Relaxed structures: Sr2Zn2Sb2O

In Sr2Zn2Sb2O, every Sr atom was replaced by Ca or Ba. Each began in the structure of Sr2Zn2Sb2O, and the atoms and the lattice relaxed within its symmetry.

Sr2Zn2Sb2O (P63/mmc), relaxed in PBEsol (our DFT code):
{"group": "P6_3/mmc", "cell": {"a": 4.418, "c": 19.454}, "sites": [["O", "2c", "1/3", "2/3", 0.25], ["Sb", "4f", "1/3", "2/3", 0.6088], ["Sr", "2a", 0, 0, 0], ["Sr", "2b", 0, 0, 0.25], ["Zn", "4f", "1/3", "2/3", 0.1467]]}

Sr2Zn2Sb2O (P63/mmc), relaxed in r2SCAN+D3(BJ)-ATM (our DFT code):
{"group": "P6_3/mmc", "cell": {"a": 4.44, "c": 19.542}, "sites": [["O", "2c", "1/3", "2/3", 0.25], ["Sb", "4f", "1/3", "2/3", 0.6095], ["Sr", "2a", 0, 0, 0], ["Sr", "2b", 0, 0, 0.25], ["Zn", "4f", "1/3", "2/3", 0.1474]]}

Sr2Zn2Sb2O (P63/mmc), relaxed in AM05 (SIESTA):
{"group": "P6_3/mmc", "cell": {"a": 4.455, "c": 19.496}, "sites": [["O", "2c", "1/3", "2/3", 0.25], ["Sb", "4f", "1/3", "2/3", 0.6077], ["Sr", "2a", 0, 0, 0], ["Sr", "2b", 0, 0, 0.25], ["Zn", "4f", "1/3", "2/3", 0.1463]]}

Ca2Zn2Sb2O (P63/mmc), relaxed in PBEsol (our DFT code):
{"group": "P6_3/mmc", "cell": {"a": 4.304, "c": 18.992}, "sites": [["Ca", "2a", 0, 0, 0], ["Ca", "2b", 0, 0, 0.25], ["O", "2c", "1/3", "2/3", 0.25], ["Sb", "4f", "1/3", "2/3", 0.6038], ["Zn", "4f", "1/3", "2/3", 0.1448]]}

Ca2Zn2Sb2O (P63/mmc), relaxed in AM05 (SIESTA):
{"group": "P6_3/mmc", "cell": {"a": 4.341, "c": 18.964}, "sites": [["Ca", "2a", 0, 0, 0], ["Ca", "2b", 0, 0, 0.25], ["O", "2c", "1/3", "2/3", 0.25], ["Sb", "4f", "1/3", "2/3", 0.6027], ["Zn", "4f", "1/3", "2/3", 0.1441]]}

Ba2Zn2Sb2O (P63/mmc), relaxed in PBEsol (our DFT code):
{"group": "P6_3/mmc", "cell": {"a": 4.547, "c": 19.95}, "sites": [["Ba", "2a", 0, 0, 0], ["Ba", "2b", 0, 0, 0.25], ["O", "2c", "1/3", "2/3", 0.25], ["Sb", "4f", "1/3", "2/3", 0.6124], ["Zn", "4f", "1/3", "2/3", 0.1484]]}

Ba2Zn2Sb2O (P63/mmc), relaxed in r2SCAN+D3(BJ)-ATM (our DFT code):
{"group": "P6_3/mmc", "cell": {"a": 4.58, "c": 20.128}, "sites": [["Ba", "2a", 0, 0, 0], ["Ba", "2b", 0, 0, 0.25], ["O", "2c", "1/3", "2/3", 0.25], ["Sb", "4f", "1/3", "2/3", 0.6133], ["Zn", "4f", "1/3", "2/3", 0.1494]]}

Ba2Zn2Sb2O (P63/mmc), relaxed in AM05 (SIESTA):
{"group": "P6_3/mmc", "cell": {"a": 4.583, "c": 20.034}, "sites": [["Ba", "2a", 0, 0, 0], ["Ba", "2b", 0, 0, 0.25], ["O", "2c", "1/3", "2/3", 0.25], ["Sb", "4f", "1/3", "2/3", 0.6116], ["Zn", "4f", "1/3", "2/3", 0.1483]]}

Ba2Zn2Sb2O (P63/mmc), held on the lattice of Sr2Zn2Sb2O, relaxed in r2SCAN (our DFT code):
{"group": "P6_3/mmc", "cell": {"a": 4.458, "c": 19.675}, "sites": [["Ba", "2a", 0, 0, 0], ["Ba", "2b", 0, 0, 0.25], ["O", "2c", "1/3", "2/3", 0.25], ["Sb", "4f", "1/3", "2/3", 0.6123], ["Zn", "4f", "1/3", "2/3", 0.1473]]}

Ba2Zn2Sb2O (P63/mmc), held on the lattice of Sr2Zn2Sb2O, relaxed in PBEsol (our DFT code):
{"group": "P6_3/mmc", "cell": {"a": 4.418, "c": 19.454}, "sites": [["Ba", "2a", 0, 0, 0], ["Ba", "2b", 0, 0, 0.25], ["O", "2c", "1/3", "2/3", 0.25], ["Sb", "4f", "1/3", "2/3", 0.6113], ["Zn", "4f", "1/3", "2/3", 0.1462]]}

Ba2Zn2Sb2O (P63/mmc), held on the lattice of Sr2Zn2Sb2O, relaxed in AM05 (SIESTA):
{"group": "P6_3/mmc", "cell": {"a": 4.455, "c": 19.495}, "sites": [["Ba", "2a", 0, 0, 0], ["Ba", "2b", 0, 0, 0.25], ["O", "2c", "1/3", "2/3", 0.25], ["Sb", "4f", "1/3", "2/3", 0.6109], ["Zn", "4f", "1/3", "2/3", 0.1462]]}
